Relaxed structures: I-4 Zr3Te(100) on P4mm PbTiO3(100)

1 cell of Zr3Te(100) on 4 of PbTiO3(100), with [001] along [011]; the film is strained by +3.2% and −2.8% in the plane and +0.1% along its normal. The learned potential PET-MAD placed the film on the substrate, for up to three pairs of terminations. DFT then relaxed up to 6 Å on each side of the interface, with the rest of the substrate held and the rest of the film rigid, and the same atoms of each slab alone.

The interface (60 O, 20 Pb, 12 Te, 20 Ti and 36 Zr atoms), relaxed in r2SCAN+rVV10:
148
Lattice="3.8953 4.1329 0 -7.7907 8.2659 0 0 0 50.4" pbc="T T F"
O -1.95 2.581 7.668
O 1.945 2.581 7.668
Pb 0.01 3.959 7.68
O -5.845 6.714 7.668
O -1.95 6.714 7.668
Pb -3.886 8.092 7.68
Pb 0.01 8.092 7.68
Pb -3.886 12.225 7.68
Ti -1.944 2.214 9.516
Ti 1.951 2.214 9.516
O -0.002 2.579 9.548
O -1.954 4.572 9.529
O 1.941 4.572 9.529
Ti -5.839 6.347 9.516
Ti -1.944 6.347 9.516
O -3.898 6.712 9.548
O -0.002 6.712 9.548
O -5.849 8.704 9.529
O -1.954 8.704 9.529
O -3.898 10.844 9.548
O -1.951 2.558 11.52
O 1.944 2.558 11.52
Pb 0.008 4.118 11.544
O -5.847 6.691 11.52
O -1.951 6.691 11.52
Pb -3.887 8.251 11.544
Pb 0.008 8.251 11.544
Pb -3.887 12.384 11.544
Ti -1.948 2.231 13.454
Ti 1.948 2.231 13.454
O 0 2.542 13.454
O -1.948 4.576 13.454
O 1.948 4.576 13.454
Ti -5.843 6.364 13.454
Ti -1.948 6.364 13.454
O -3.895 6.676 13.454
O 0 6.676 13.454
O -5.843 8.709 13.454
O -1.948 8.709 13.454
O -3.895 10.808 13.454
Pb 0 0.016 15.402
O -1.948 2.542 15.402
O 1.948 2.542 15.402
Pb -3.895 4.149 15.402
Pb 0 4.149 15.402
O -5.843 6.676 15.402
O -1.948 6.676 15.402
Pb -3.895 8.282 15.402
Ti -1.948 2.231 17.349
Ti 1.948 2.231 17.349
O 0 2.542 17.349
O -1.948 4.576 17.349
O 1.948 4.576 17.349
Ti -5.843 6.364 17.349
Ti -1.948 6.364 17.349
O -3.895 6.676 17.349
O 0 6.676 17.349
O -5.843 8.709 17.349
O -1.948 8.709 17.349
O -3.895 10.808 17.349
Pb 0 0.016 19.297
O -1.948 2.542 19.297
O 1.948 2.542 19.297
Pb -3.895 4.149 19.297
Pb 0 4.149 19.297
O -5.843 6.676 19.297
O -1.948 6.676 19.297
Pb -3.895 8.282 19.297
Ti -1.931 2.243 21.227
Ti 1.936 2.241 21.233
O -0.027 2.582 21.187
Ti -1.947 6.378 21.244
O -3.865 6.691 21.233
O -5.86 8.699 21.229
O -1.938 4.579 21.285
O 1.93 4.573 21.333
Ti -5.826 6.412 21.27
O 0.025 6.689 21.309
O -1.912 8.729 21.313
O -3.914 10.792 21.347
Pb -3.941 4.201 23.062
Pb -0.025 4.204 23.065
Pb -3.825 8.317 23.088
Pb -7.66 8.358 23.102
O 1.605 2.371 23.195
O -1.922 6.687 23.234
O -5.715 6.771 23.199
O -1.813 2.564 23.293
O -3.931 10.672 24.703
Ti 2.042 2.44 25.037
O 1.803 4.386 25.065
Ti 1.921 6.197 25.126
O -3.867 6.479 25.2
Ti -1.83 6.496 25.235
O 0.083 6.929 25.192
Ti -5.935 6.588 25.252
O -1.985 8.681 25.291
O -5.77 8.666 25.433
O -0.171 2.297 25.854
O -1.847 4.704 25.85
Zr -3.976 4.708 26.52
Zr -3.768 8.184 26.621
Zr -6.759 9.342 27.375
Zr -0.993 3.546 27.571
Te -4.247 10.931 27.567
Te 0.431 6.09 28.011
Zr -5.378 6.426 28.682
Zr -2.295 6.796 28.869
Zr 2.239 4.384 29.351
Zr -4.647 9.22 29.854
Te 0.353 2.234 30.013
Zr -3.252 3.985 30.029
Zr -0.359 4.997 30.837
Te -2.034 8.948 30.973
Zr -7.074 7.783 31.282
Zr -3.847 6.728 31.733
Zr 2.178 5.94 32.181
Zr 1.985 2.705 32.422
Te -2.299 4.585 32.921
Zr -0.935 7.252 33.08
Zr -3.014 9.682 33.592
Te -5.525 8.172 33.73
Zr 0.359 4.419 34.282
Zr -0.415 0.521 34.546
Zr -3.572 6.308 34.934
Zr -2.684 3.063 35.418
Te -1.552 8.317 35.748
Zr -5.262 10.187 35.794
Zr -6.172 6.986 36.533
Te -0.117 2.785 36.632
Zr -1.198 5.66 36.932
Zr 1.967 4.707 37.414
Zr -3.702 8.021 37.815
Zr -3.841 4.776 38.064
Te -4.269 10.812 38.574
Zr -6.776 9.311 38.813
Zr -0.989 3.536 39.337
Te 0.355 6.162 39.387
Zr -5.538 6.366 39.968
Zr -2.356 6.758 40.138
Zr 2.333 4.367 40.569
Zr -4.552 9.239 41.024
Zr -3.297 4.09 41.361
Te 0.527 2.218 41.642
Zr -0.561 5.068 42
Zr -6.78 7.598 42.376
Te -2.061 8.806 42.565
Zr -4.066 6.77 42.76

The strained slab of I-4 Zr3Te(100) alone (12 Te and 36 Zr atoms), relaxed in r2SCAN+rVV10:
48
Lattice="3.8953 4.1329 0 -7.7907 8.2659 0 0 0 30.24" pbc="T T F"
Zr -3.618 8.204 7.201
Te -4.438 10.959 7.292
Zr -4.104 4.566 7.482
Zr -6.788 9.236 7.838
Te 0.285 5.863 8.083
Zr -1.177 3.353 8.395
Zr -5.646 6.546 8.863
Zr -2.325 6.827 9.263
Zr 2.291 4.311 9.54
Zr -4.587 9.331 10.009
Te 0.443 2.144 10.399
Zr -3.362 3.83 10.35
Zr -0.354 4.902 11.126
Te -2.038 9.026 11.269
Zr -7.041 7.767 11.56
Zr -3.823 6.766 12.05
Zr 2.182 5.93 12.476
Zr 1.989 2.695 12.717
Te -2.295 4.575 13.216
Zr -0.932 7.242 13.375
Zr -3.01 9.672 13.886
Te -5.522 8.162 14.024
Zr 0.362 4.41 14.577
Zr -0.412 0.512 14.84
Zr -3.568 6.298 15.228
Zr -2.681 3.054 15.712
Te -1.548 8.307 16.043
Zr -5.258 10.177 16.088
Zr -6.168 6.977 16.828
Te -0.114 2.775 16.927
Zr -1.195 5.651 17.227
Zr 1.97 4.698 17.708
Zr -3.698 8.012 18.11
Zr -3.837 4.766 18.359
Te -4.266 10.802 18.869
Zr -6.773 9.302 19.108
Zr -0.986 3.527 19.632
Te 0.358 6.152 19.681
Zr -5.535 6.357 20.263
Zr -2.353 6.748 20.433
Zr 2.336 4.358 20.864
Zr -4.549 9.229 21.319
Zr -3.293 4.08 21.656
Te 0.53 2.208 21.937
Zr -0.557 5.058 22.295
Zr -6.776 7.588 22.671
Te -2.057 8.796 22.86
Zr -4.062 6.761 23.054

The interface (60 O, 20 Pb, 12 Te, 20 Ti and 36 Zr atoms), relaxed in r2SCAN+rVV10:
148
Lattice="3.8953 4.1329 0 -7.7907 8.2659 0 0 0 50.4" pbc="T T F"
O -1.95 2.581 7.657
O 1.945 2.581 7.657
Pb 0.01 3.959 7.669
O -5.845 6.714 7.657
O -1.95 6.714 7.657
Pb -3.886 8.092 7.669
Pb 0.01 8.092 7.669
Pb -3.886 12.225 7.669
Ti -1.944 2.214 9.505
Ti 1.951 2.214 9.505
O -0.002 2.579 9.537
O -1.954 4.572 9.518
O 1.941 4.572 9.518
Ti -5.839 6.347 9.505
Ti -1.944 6.347 9.505
O -3.898 6.712 9.537
O -0.002 6.712 9.537
O -5.849 8.704 9.518
O -1.954 8.704 9.518
O -3.898 10.844 9.537
O -1.951 2.558 11.509
O 1.944 2.558 11.509
Pb 0.008 4.118 11.533
O -5.847 6.691 11.509
O -1.951 6.691 11.509
Pb -3.887 8.251 11.533
Pb 0.008 8.251 11.533
Pb -3.887 12.384 11.533
Ti -1.948 2.231 13.443
Ti 1.948 2.231 13.443
O 0 2.542 13.443
O -1.948 4.576 13.443
O 1.948 4.576 13.443
Ti -5.843 6.364 13.443
Ti -1.948 6.364 13.443
O -3.895 6.676 13.443
O 0 6.676 13.443
O -5.843 8.709 13.443
O -1.948 8.709 13.443
O -3.895 10.808 13.443
Pb 0 0.016 15.391
O -1.948 2.542 15.391
O 1.948 2.542 15.391
Pb -3.895 4.149 15.391
Pb 0 4.149 15.391
O -5.843 6.676 15.391
O -1.948 6.676 15.391
Pb -3.895 8.282 15.391
Ti -1.948 2.231 17.338
Ti 1.948 2.231 17.338
O 0 2.542 17.338
O -1.948 4.576 17.338
O 1.948 4.576 17.338
Ti -5.843 6.364 17.338
Ti -1.948 6.364 17.338
O -3.895 6.676 17.338
O 0 6.676 17.338
O -5.843 8.709 17.338
O -1.948 8.709 17.338
O -3.895 10.808 17.338
Pb 0 0.016 19.286
O -1.948 2.542 19.286
O 1.948 2.542 19.286
Pb -3.895 4.149 19.286
Pb 0 4.149 19.286
O -5.843 6.676 19.286
O -1.948 6.676 19.286
Pb -3.895 8.282 19.286
Ti -1.976 2.218 21.214
Ti 1.938 2.268 21.205
O -0.019 2.553 21.247
Ti -5.765 6.383 21.23
Ti -1.937 6.404 21.246
O -3.877 6.709 21.24
O -1.897 4.597 21.313
O 1.93 4.553 21.253
O 0.014 6.681 21.299
O -5.925 8.72 21.27
O -1.924 8.708 21.27
O -3.914 10.781 21.255
Pb -7.662 8.328 22.927
Pb -0.168 4.148 23.077
Pb -3.619 8.489 23.135
O -1.88 2.528 23.219
O 1.831 2.511 23.238
O -5.873 6.659 23.154
O -1.983 6.729 23.24
Pb -3.84 4.125 23.306
O -6.117 8.584 24.983
Ti 1.818 2.249 25.077
Ti 1.794 5.982 25.064
O 0.026 6.614 25.122
Ti -5.5 6.658 25.094
O -1.782 8.871 25.126
Ti -1.841 6.45 25.235
O -1.895 4.651 25.402
O -3.746 7.119 25.39
O -3.977 10.557 25.38
O -0.184 2.216 25.484
O 1.891 4.208 25.76
Zr -7.669 8.302 26.445
Zr -3.053 9.001 26.814
Zr -1.412 3.576 27.137
Te -5.758 9.973 27.81
Te -4.175 4.497 28.072
Zr 1.379 4.553 28.128
Zr -5.36 7.247 28.542
Zr -2.137 6.499 28.908
Zr -0.171 1.421 29.56
Zr -4.001 10.601 29.834
Te -0.659 4.245 30.109
Zr 0.748 6.852 30.328
Zr -1.267 9.299 30.809
Te -3.794 7.77 30.993
Zr 1.989 4.011 31.548
Zr -6.487 8.397 31.875
Zr -1.869 5.918 32.2
Zr -0.981 2.674 32.684
Te 0.151 7.928 33.014
Zr -3.559 9.797 33.059
Zr -4.469 6.597 33.799
Te 1.586 2.395 33.898
Zr 0.505 5.271 34.198
Zr 3.67 4.318 34.679
Zr -1.962 7.617 35.132
Zr -2.155 4.382 35.373
Te -2.543 10.394 35.872
Zr -5.075 8.929 36.031
Zr 0.637 3.093 36.543
Te 2.021 5.716 36.681
Zr -3.781 6.096 37.234
Zr -0.66 6.331 37.497
Zr -3.795 12.127 37.837
Zr -2.928 8.877 38.347
Zr -1.639 3.6 38.736
Te -5.681 10.004 38.657
Zr 1.319 4.505 39.512
Te -0.395 8.579 39.555
Zr -5.312 7.376 39.956
Zr -2.249 6.418 40.385
Zr 0.016 1.458 40.752
Zr -4.148 10.453 41.066
Zr 0.74 6.749 41.454
Te -0.784 4.254 41.717
Zr -1.416 9.291 42.1
Zr 1.961 3.859 42.559
Te -3.687 7.572 42.689
Zr -6.463 8.343 42.783

The strained slab of I-4 Zr3Te(100) alone (12 Te and 36 Zr atoms), relaxed in r2SCAN+rVV10:
48
Lattice="3.8953 4.1329 0 -7.7907 8.2659 0 0 0 30.24" pbc="T T F"
Zr -3.854 12.129 7.199
Te -5.836 10.106 7.413
Zr -2.926 9.231 7.7
Zr -1.489 3.099 7.855
Te -4.026 4.599 8.274
Zr 1.417 4.561 8.561
Zr -5.264 7.468 8.803
Zr -1.956 6.522 9.223
Zr 0.089 1.449 9.845
Zr -4.18 10.616 9.988
Te -0.627 4.228 10.481
Zr 0.78 6.877 10.624
Zr -1.227 9.364 11.044
Te -3.711 7.802 11.26
Zr 2.054 4.041 11.865
Zr -6.42 8.373 12.146
Zr -1.858 5.92 12.482
Zr -0.97 2.675 12.967
Te 0.162 7.929 13.297
Zr -3.548 9.799 13.342
Zr -4.458 6.598 14.082
Te 1.597 2.397 14.181
Zr 0.516 5.272 14.481
Zr 3.681 4.319 14.962
Zr -1.95 7.618 15.415
Zr -2.144 4.383 15.656
Te -2.532 10.396 16.155
Zr -5.064 8.93 16.314
Zr 0.648 3.094 16.826
Te 2.032 5.717 16.964
Zr -3.77 6.097 17.517
Zr -0.649 6.333 17.78
Zr -3.784 12.129 18.12
Zr -2.917 8.878 18.63
Te -5.67 10.005 18.94
Zr -1.628 3.602 19.019
Zr 1.33 4.506 19.795
Te -0.384 8.581 19.838
Zr -5.301 7.378 20.239
Zr -2.238 6.42 20.667
Zr 0.028 1.46 21.035
Zr -4.137 10.455 21.349
Zr 0.751 6.751 21.737
Te -0.773 4.255 22
Zr -1.405 9.293 22.383
Zr 1.972 3.861 22.842
Te -3.676 7.573 22.972
Zr -6.452 8.344 23.066

The interface (60 O, 20 Pb, 12 Te, 20 Ti and 36 Zr atoms), relaxed in r2SCAN+rVV10:
148
Lattice="3.8953 4.1329 0 -7.7907 8.2659 0 0 0 50.4" pbc="T T F"
O 0.003 2.51 7.477
O -3.892 6.643 7.477
O 0.003 6.643 7.477
O -3.892 10.776 7.477
O -1.947 4.601 7.587
O 1.948 4.601 7.587
O -5.842 8.734 7.587
O -1.947 8.734 7.587
Ti -1.95 2.236 7.665
Ti 1.946 2.236 7.665
Ti -5.845 6.369 7.665
Ti -1.95 6.369 7.665
Pb 0 0.076 9.33
Pb -3.896 4.209 9.33
Pb 0 4.209 9.33
Pb -3.896 8.342 9.33
O -1.948 2.512 9.475
O 1.948 2.512 9.475
O -5.843 6.645 9.475
O -1.948 6.645 9.475
O 0.001 2.549 11.438
O -1.949 4.594 11.441
O 1.946 4.594 11.441
O -3.894 6.682 11.438
O 0.001 6.682 11.438
O -5.845 8.727 11.441
O -1.949 8.727 11.441
O -3.894 10.815 11.438
Ti -1.954 2.227 11.46
Ti 1.941 2.227 11.46
Ti -5.849 6.36 11.46
Ti -1.954 6.36 11.46
Pb 0 0.016 13.374
O -1.948 2.542 13.374
O 1.948 2.542 13.374
Pb -3.895 4.149 13.374
Pb 0 4.149 13.374
O -5.843 6.676 13.374
O -1.948 6.676 13.374
Pb -3.895 8.282 13.374
Ti -1.948 2.231 15.322
Ti 1.948 2.231 15.322
O 0 2.542 15.322
O -1.948 4.576 15.322
O 1.948 4.576 15.322
Ti -5.843 6.364 15.322
Ti -1.948 6.364 15.322
O -3.895 6.676 15.322
O 0 6.676 15.322
O -5.843 8.709 15.322
O -1.948 8.709 15.322
O -3.895 10.808 15.322
Pb 0 0.016 17.269
O -1.948 2.542 17.269
O 1.948 2.542 17.269
Pb -3.895 4.149 17.269
Pb 0 4.149 17.269
O -5.843 6.676 17.269
O -1.948 6.676 17.269
Pb -3.895 8.282 17.269
Ti -1.948 2.231 19.217
Ti 1.948 2.231 19.217
O 0 2.542 19.217
O -1.948 4.576 19.217
O 1.948 4.576 19.217
Ti -5.843 6.364 19.217
Ti -1.948 6.364 19.217
O -3.895 6.676 19.217
O 0 6.676 19.217
O -5.843 8.709 19.217
O -1.948 8.709 19.217
O -3.895 10.808 19.217
Pb 0.034 0.13 21.056
O 1.953 2.603 21.139
Pb -3.832 8.217 21.093
O -1.929 2.559 21.194
Pb -0.209 4.229 21.195
O -1.922 6.6 21.192
O -5.906 6.714 21.156
Pb 0.046 8.183 21.258
Ti 1.895 2.548 22.933
Ti -5.85 6.277 23.049
O -3.95 6.65 23.007
O -2.03 8.649 23.049
O 0.047 2.584 23.189
O -1.962 4.502 23.171
O 2.101 4.582 23.243
Ti -1.88 6.285 23.227
O 0.015 6.561 23.199
O -5.849 8.955 23.199
O -3.894 10.895 23.18
Ti -1.973 2.329 23.404
Pb -4 8.351 24.585
Pb 0.143 0.325 24.701
O -5.839 6.668 24.991
O -2.251 6.669 25.09
O -1.671 2.245 25.289
Pb -3.726 4.549 25.908
Pb -0.129 4.4 26.174
O -4.821 10.865 26.202
Zr -2.937 10.245 26.731
Zr -2.228 7.035 27.116
Zr -1.175 1.765 27.239
Te -4.939 8.12 27.747
Zr 2.001 2.746 27.978
Te 0.277 6.786 28.477
Zr -4.661 5.505 28.867
Zr -1.493 4.526 29.093
Zr -7.18 7.831 29.633
Zr -3.392 8.781 29.997
Te 0.055 2.364 30.214
Zr 1.46 4.985 30.555
Zr -0.587 7.497 31.105
Te -3.069 5.945 31.21
Zr -5.105 10.491 31.713
Zr -5.785 6.585 32.015
Zr -1.148 4.087 32.384
Zr -0.26 0.842 32.868
Te 0.872 6.096 33.198
Zr -2.838 7.966 33.244
Zr -3.748 4.765 33.983
Te -5.484 8.829 34.083
Zr 1.226 3.439 34.382
Zr -3.4 10.752 34.864
Zr -1.24 5.785 35.316
Zr -1.434 2.55 35.557
Te -1.822 8.563 36.056
Zr -4.354 7.097 36.216
Zr -6.433 9.527 36.727
Te 2.742 3.884 36.865
Zr -3.06 4.264 37.418
Zr 0.061 4.5 37.681
Zr -3.074 10.296 38.022
Zr -2.207 7.045 38.531
Te -4.96 8.172 38.842
Zr -0.918 1.769 38.92
Zr 2.04 2.673 39.696
Te 0.326 6.748 39.739
Zr -4.591 5.545 40.14
Zr -1.528 4.587 40.569
Zr -7.053 7.892 40.937
Zr -3.427 8.622 41.25
Zr 1.461 4.918 41.638
Te -0.063 2.422 41.901
Zr -0.695 7.46 42.284
Zr -5.109 10.293 42.743
Te -2.966 5.74 42.873
Zr -5.742 6.511 42.968
